Relaxed surfaces of NdNiGe (Pnma)

Miller indices refer to the conventional cell with roughly a = 7.3 Å, b = 4.3 Å, c = 7.3 Å. A slab's termination, or an adsorbate's site, needn't be the most stable one. Unless it was free, the lattice is the bulk crystal's, which may come from another functional.

A (101) slab (8 Ge, 8 Nd and 8 Ni atoms), relaxed in RPBE:
24
Lattice="4.3803 0 0 0 10.4513 0 0 0 23.9324" pbc="T T F"
Nd 1.095 4.251 7.848
Nd 3.285 9.427 7.82
Ge 3.285 2.121 8.005
Ni 1.095 7.451 8.498
Ni 1.095 1.254 8.734
Ge 3.285 6.372 8.701
Ni 3.285 4.106 9.877
Ge 1.095 9.437 9.904
Ni 3.285 8.39 10.703
Ge 1.095 3.178 10.758
Nd 3.285 1.032 10.898
Nd 1.095 6.339 11.022
Nd 3.285 4.113 12.911
Nd 1.095 9.419 13.034
Ni 1.095 2.061 13.229
Ge 3.285 7.273 13.174
Ge 3.285 1.014 14.028
Ni 1.095 6.345 14.055
Ge 1.095 4.079 15.231
Ni 3.285 9.197 15.199
Ni 3.285 3.001 15.434
Ge 1.095 8.33 15.928
Nd 1.095 1.025 16.112
Nd 3.285 6.2 16.085

A (101) slab with C added as an adsorbate (1 C, 16 Ge, 16 Nd and 16 Ni atoms), relaxed in RPBE with the first 24 atoms held:
49
Lattice="8.7606 0 0 0 10.4513 0 0 0 23.9324" pbc="T T F"
Nd 1.095 4.251 6.598
Nd 5.475 4.251 6.598
Nd 3.285 9.427 6.57
Nd 7.666 9.427 6.57
Ge 3.285 2.121 6.755
Ge 7.666 2.121 6.755
Ni 1.095 7.451 7.248
Ni 5.475 7.451 7.248
Ni 1.095 1.254 7.484
Ni 5.475 1.254 7.484
Ge 3.285 6.372 7.451
Ge 7.666 6.372 7.451
Ni 3.285 4.106 8.627
Ni 7.666 4.106 8.627
Ge 1.095 9.437 8.654
Ge 5.475 9.437 8.654
Ge 1.095 3.178 9.508
Ge 5.475 3.178 9.508
Ni 3.285 8.39 9.453
Ni 7.666 8.39 9.453
Nd 3.285 1.032 9.648
Nd 7.666 1.032 9.648
Nd 1.095 6.339 9.772
Nd 5.475 6.339 9.772
Nd 3.285 4.121 11.684
Nd 7.666 4.122 11.672
Nd 1.116 9.423 11.826
Nd 5.454 9.424 11.826
Ni 1.074 2.079 11.938
Ni 5.497 2.079 11.938
Ge 3.285 7.25 11.855
Ge 7.666 7.295 11.92
Ge 3.285 1.111 12.676
Ge 7.666 1.053 12.725
Ni 1.102 6.361 12.808
Ni 5.469 6.361 12.808
Ni 7.666 9.181 13.91
Ge 1.147 4.094 13.971
Ge 5.424 4.094 13.971
Ni 7.666 3.099 14.216
Ni 3.285 9.605 14.279
Ni 3.285 2.884 14.387
Ge 1.1 8.393 14.712
Ge 5.471 8.393 14.712
C 3.285 0.991 14.789
Nd 7.666 6.236 14.823
Nd 3.285 6.278 14.794
Nd 0.885 1.093 15.011
Nd 5.686 1.093 15.011

A (101) slab with C added as an adsorbate (1 C, 16 Ge, 16 Nd and 16 Ni atoms), relaxed in RPBE with the first 24 atoms held:
49
Lattice="8.7606 0 0 0 10.4513 0 0 0 23.9324" pbc="T T F"
Nd 1.095 4.251 6.598
Nd 5.475 4.251 6.598
Nd 3.285 9.427 6.57
Nd 7.666 9.427 6.57
Ge 3.285 2.121 6.755
Ge 7.666 2.121 6.755
Ni 1.095 7.451 7.248
Ni 5.475 7.451 7.248
Ni 1.095 1.254 7.484
Ni 5.475 1.254 7.484
Ge 3.285 6.372 7.451
Ge 7.666 6.372 7.451
Ni 3.285 4.106 8.627
Ni 7.666 4.106 8.627
Ge 1.095 9.437 8.654
Ge 5.475 9.437 8.654
Ge 1.095 3.178 9.508
Ge 5.475 3.178 9.508
Ni 3.285 8.39 9.453
Ni 7.666 8.39 9.453
Nd 3.285 1.032 9.648
Nd 7.666 1.032 9.648
Nd 1.095 6.339 9.772
Nd 5.475 6.339 9.772
Nd 3.277 4.163 11.641
Nd 7.668 4.105 11.671
Nd 5.495 9.458 11.739
Ni 1.103 2.027 11.906
Ge 3.312 7.324 11.896
Ge 7.641 7.284 11.913
Nd 1.09 9.396 11.883
Ni 5.464 2.064 11.995
Ge 3.257 1.067 12.738
Ge 7.663 1.055 12.832
Ni 5.497 6.331 12.795
Ni 1.105 6.355 12.756
Ge 1.082 4.122 13.973
Ge 5.438 4.096 14.004
Ni 3.359 9.176 13.956
Ni 7.639 9.277 13.966
Ni 3.258 3.047 14.133
Ni 7.606 3.058 14.21
Ge 5.554 8.265 14.581
Nd 3.26 6.249 14.801
Nd 7.677 6.159 14.808
Nd 5.333 0.994 14.874
Nd 1.081 1.156 14.987
Ge 0.956 8.423 14.974
C 2.45 9.645 15.439

A (101) slab (16 Ge, 16 Nd and 16 Ni atoms), relaxed in RPBE with the first 24 atoms held:
48
Lattice="8.7606 0 0 0 10.4513 0 0 0 23.9324" pbc="T T F"
Nd 1.095 4.251 6.598
Nd 5.475 4.251 6.598
Nd 3.285 9.427 6.57
Nd 7.666 9.427 6.57
Ge 3.285 2.121 6.755
Ge 7.666 2.121 6.755
Ni 1.095 7.451 7.248
Ni 5.475 7.451 7.248
Ni 1.095 1.254 7.484
Ni 5.475 1.254 7.484
Ge 3.285 6.372 7.451
Ge 7.666 6.372 7.451
Ni 3.285 4.106 8.627
Ni 7.666 4.106 8.627
Ge 1.095 9.437 8.654
Ge 5.475 9.437 8.654
Ge 1.095 3.178 9.508
Ge 5.475 3.178 9.508
Ni 3.285 8.39 9.453
Ni 7.666 8.39 9.453
Nd 3.285 1.032 9.648
Nd 7.666 1.032 9.648
Nd 1.095 6.339 9.772
Nd 5.475 6.339 9.772
Nd 3.285 4.11 11.664
Nd 7.666 4.112 11.664
Nd 1.096 9.424 11.781
Nd 5.475 9.424 11.781
Ge 3.285 7.271 11.928
Ge 7.666 7.274 11.929
Ni 1.094 2.066 11.98
Ni 5.476 2.066 11.98
Ge 3.285 1.013 12.774
Ge 7.666 1.013 12.776
Ni 1.095 6.338 12.815
Ni 5.475 6.338 12.815
Ni 3.285 9.202 13.935
Ni 7.666 9.201 13.933
Ge 1.095 4.085 13.977
Ge 5.476 4.085 13.977
Ni 3.285 3 14.185
Ni 7.666 3 14.184
Ge 1.095 8.331 14.672
Ge 5.475 8.331 14.672
Nd 3.285 6.211 14.846
Nd 7.666 6.211 14.845
Nd 1.096 1.034 14.864
Nd 5.474 1.034 14.864
